Relaxed structures from a DFT study of a Si dangling bond (backed by three N) near the interface of Si3N4 on the polar faces of Al0.25Ga0.75N

They can include metastable forms and reference structures, such as a clean host or a free molecule. Learned potentials proposed many of the starting structures, and made any amorphous part.

A reaction's end (Al20Ga55H22N146Si50, charge +1), relaxed in HSE06:
293
Lattice="11.4786 0 0 -0.4415 11.4701 0 -0.3003 -0.2072 23.7841" pbc="T T T"
H 7.322 10.329 0.012
N 10.191 1.214 0.475
N 0.041 6.64 0.53
N 9.181 4.418 0.673
N 6.975 2.028 0.767
N 3.825 2.718 0.832
N 0.755 3.53 0.833
N 6.114 5.035 0.751
N 2.126 8.909 0.843
N 10.563 9.693 0.824
N 4.304 11.082 0.766
N 1.632 0.424 0.944
N 3.103 5.81 0.936
N 8.309 7.392 0.916
N 5.25 8.052 0.899
N 7.472 10.442 1.001
Ga 8.745 2.508 1.253
Ga 10.148 7.873 1.339
Al 9.255 10.98 1.326
Ga 6.536 0.294 1.404
Ga 3.353 0.888 1.445
Al 0.404 1.686 1.36
Ga 10.964 4.883 1.399
Al 4.752 6.286 1.449
Ga 1.792 7.059 1.372
Al 0.838 10.198 1.423
Ga 5.65 3.159 1.475
Ga 2.574 4.107 1.462
Ga 7.872 5.599 1.458
Ga 6.992 8.652 1.548
Ga 3.898 9.34 1.503
N 8.786 2.524 3.249
N 9.228 10.947 3.236
N 0.358 1.765 3.271
N 10.963 4.855 3.306
N 10.105 7.85 3.293
N 0.862 10.085 3.327
N 6.527 0.225 3.352
N 3.492 0.964 3.383
N 5.656 3.331 3.383
N 2.575 4.066 3.402
N 7.826 5.558 3.365
N 4.83 6.337 3.359
N 1.737 7.119 3.363
N 6.949 8.625 3.449
N 3.899 9.331 3.42
Ga 1.684 0.453 3.927
Ga 10.099 1.25 3.946
Al 3.041 5.838 3.929
Ga 10.548 9.657 3.937
Ga 7.003 2.016 3.951
Ga 3.887 2.761 4.009
Ga 0.802 3.529 3.971
Ga 9.205 4.294 3.958
Al 6.09 5.073 3.986
Ga -0.031 6.617 3.996
Ga 8.334 7.357 3.985
Al 5.217 8.09 4.017
Al 2.138 8.862 4
Ga 7.452 10.449 3.97
Ga 4.348 11.155 4.037
N 3 5.85 5.848
N 1.693 0.468 5.893
N 10.096 1.236 5.893
N 6.987 1.965 5.907
N 3.892 2.757 5.938
N 0.774 3.551 5.919
N 9.251 4.307 5.9
N 6.106 5.052 5.862
N -0.031 6.566 5.941
N 8.335 7.368 5.914
N 5.192 8.135 5.891
N 2.163 8.859 5.897
N 10.535 9.659 5.882
N 7.42 10.465 5.917
N 4.369 11.137 5.982
Al 6.546 0.218 6.54
Ga 8.763 2.506 6.521
Ga 5.666 3.267 6.542
Ga 2.566 4.06 6.531
Al 10.982 4.809 6.527
Ga 7.874 5.566 6.504
Ga 4.773 6.329 6.524
Al 1.722 7.101 6.495
Ga 10.113 7.881 6.538
Ga 6.975 8.652 6.508
Al 3.894 9.371 6.525
Ga 9.21 10.924 6.546
Ga 3.451 0.969 6.572
Ga 0.384 1.744 6.563
Ga 0.831 10.152 6.553
N 6.535 0.221 8.439
N 10.989 4.795 8.42
N 7.826 5.558 8.435
N 1.724 7.1 8.382
N 6.944 8.632 8.448
N 3.921 9.334 8.412
N 3.422 1.005 8.528
N 0.415 1.705 8.529
N 8.756 2.507 8.457
N 5.63 3.289 8.493
N 2.608 4.013 8.486
N 4.825 6.32 8.477
N 10.104 7.916 8.475
N 0.845 10.196 8.522
N 9.209 10.92 8.494
Ga 9.197 4.315 9.033
Ga -0.041 6.608 9.028
Ga 8.312 7.365 9.019
Al 5.221 8.095 9.032
Ga 10.086 1.24 9.113
Ga 6.979 2.003 9.096
Al 3.895 2.763 9.107
Ga 0.84 3.521 9.135
Al 6.105 5.038 9.055
Ga 3.019 5.82 9.094
Ga 2.152 8.862 9.111
Ga 7.426 10.413 9.088
Ga 4.308 11.137 9.068
Al 1.716 0.459 9.171
Ga 10.557 9.698 9.192
N 6.124 5.003 10.946
N 8.339 7.384 10.926
N 5.208 8.088 10.918
N 3.899 2.769 11.005
N 9.191 4.316 10.955
N 2.96 5.845 11.039
N -0.022 6.645 10.95
N 7.428 10.413 11.049
N 4.262 11.05 11.006
N 1.686 0.457 11.094
N 10.066 1.298 11.054
N 7.034 1.983 11.064
N 0.815 3.5 11.129
N 2.174 8.81 11.078
N 10.554 9.758 11.209
Ga 10.964 4.869 11.527
Ga 6.462 0.169 11.591
Al 0.35 1.712 11.649
Al 8.783 2.581 11.579
Ga 5.666 3.232 11.629
Ga 7.857 5.622 11.581
Ga 4.778 6.273 11.557
Ga 10.094 7.904 11.603
Ga 6.979 8.598 11.565
Al 3.922 9.267 11.601
Ga 3.475 0.97 11.705
Al 1.664 7.075 11.675
Ga 2.599 4.061 11.781
Ga 9.128 11.03 11.754
Ga 0.938 10.121 11.864
H 0.231 1.51 13.228
H 3.731 1.131 13.292
N 6.09 0.017 13.424
N 8.935 2.947 13.386
N 10.789 5.201 13.454
N 8.07 5.769 13.496
N 5.002 6.101 13.455
N 1.382 7.158 13.548
N 9.981 7.815 13.496
N 6.969 8.278 13.453
N 4.048 8.687 13.554
N 5.565 3.138 13.733
N 2.943 4.277 13.66
N 9.013 0.007 13.809
N 1.565 9.837 13.814
H 6.535 3.391 13.95
H -0.024 4.537 13.875
Si 9.145 4.567 13.928
H 4.256 9.621 13.942
Si 8.386 7.41 14.003
Si 5.479 7.612 14.037
Si -0.225 6.841 14.111
Si 4.544 4.65 14.212
H 0.44 2.651 14.302
Si 2.372 8.351 14.308
Si 5.596 1.349 14.443
H 9.31 10.985 14.359
Si 6.949 11.194 14.487
Si 8.831 1.727 14.568
N 0.546 3.388 15.009
Si 2.165 3.903 15.121
Si 0.89 10.61 15.108
N 7.25 1.389 15.151
N 1.519 0.811 15.384
N 10.666 10.657 15.532
N 9.196 4.322 15.597
N 3.359 2.746 15.714
N 8.454 7.855 15.712
N 4.65 0.475 15.769
N 10.088 1.842 15.773
N 5.678 7.654 15.751
N 6.578 10.179 15.786
N 4.694 4.836 15.947
N -0.395 6.792 15.866
Si 10.608 3.463 16.02
N 2.795 8.055 16.003
Si -0.106 0.815 16.134
Si 3.017 1.183 16.145
H 9.038 5.116 16.199
N 1.935 5.25 16.255
Si 7.024 8.589 16.283
Si 9.797 7.588 16.741
Si 4.36 7.939 16.733
N 1.276 10.032 16.75
Si 4.526 3.346 16.838
Si 5.257 10.866 16.764
H 6.398 2.051 16.906
Si 3.43 5.395 17.045
Si 0.48 5.755 17.001
Si -0.374 10.205 17.148
Si 2.499 9.167 17.439
N 4.234 9.579 17.381
N 11.056 4.219 17.465
N 5.684 2.36 17.574
H 6.79 6.06 17.703
N 2.592 1.362 17.796
N 10.293 8.918 17.787
N -0.155 0.319 17.862
N 9.389 6.441 17.941
N 4.037 6.71 17.937
N 6.844 0.118 18.023
N 7.076 8.765 18.004
N 3.499 4.014 18.07
H 2.024 0.629 18.192
H 8.777 2.138 18.44
N 0.591 6.747 18.441
Si 7.921 6.007 18.644
Si 7.364 10.359 18.723
Si 2.65 2.744 18.791
Si 10.059 3.892 18.898
Si 5.913 1.272 18.985
N 9.634 2.213 18.981
N 8.345 4.439 19.191
Si 10.555 6.521 19.222
N 2.1 8.849 19.18
Si 10.354 0.688 19.273
N 8.966 10.675 19.358
Si 10.101 9.304 19.482
Si 4.239 6.298 19.64
Si 6.49 8.128 19.56
N 4.973 -0.038 19.804
N 1.265 3.038 19.812
Si 1.587 7.274 19.782
N 10.909 4.987 19.934
N 3.75 2.329 20.023
N 5.411 4.937 20.052
N 2.55 5.868 20.123
N 7.481 6.858 20.111
N 4.883 7.925 20.118
N 6.366 2.499 20.201
N 9.885 7.781 20.168
N 6.625 9.758 20.163
Si 7.091 4.051 20.253
N 2.128 0.323 20.359
N -0.035 9.892 20.438
Si 1.708 10.067 20.416
Si 1.102 4.665 20.458
Si 3.758 0.746 20.65
Si 4.874 3.383 20.578
Si 4.774 9.755 20.64
Si 1.117 1.606 20.894
N 10.979 0.941 20.999
H -0.393 10.702 20.957
Si 8.686 7.383 21.315
H 0.143 8.232 21.349
N 0.686 7.371 21.398
N 3.135 9.894 21.507
Si 7.251 10.092 21.76
H 5.615 6.113 21.855
N 8.368 0.276 22.023
N 7.372 4.27 22.03
N 0.767 4.835 22.176
N 9.537 6.031 22.211
N 8.178 8.738 22.178
N 5.522 10.148 22.248
N 4.063 0.936 22.33
N 4.541 3.606 22.275
H 7.567 0.815 22.364
Si 9.81 1.251 22.377
N 1.667 2.306 22.386
N 10.119 3.035 22.382
Si -0.167 6.249 22.492
H 5.503 6.287 22.596
Si 9.003 4.406 22.692
Si 4.042 10.822 22.799
Si 3.394 2.382 22.901
Si 0.373 3.358 22.896
Si 5.904 4.351 22.913
H 1.894 8.692 23.607
H 10.219 9.47 23.586
H 7.964 7.354 23.691
H 4.969 7.97 23.671
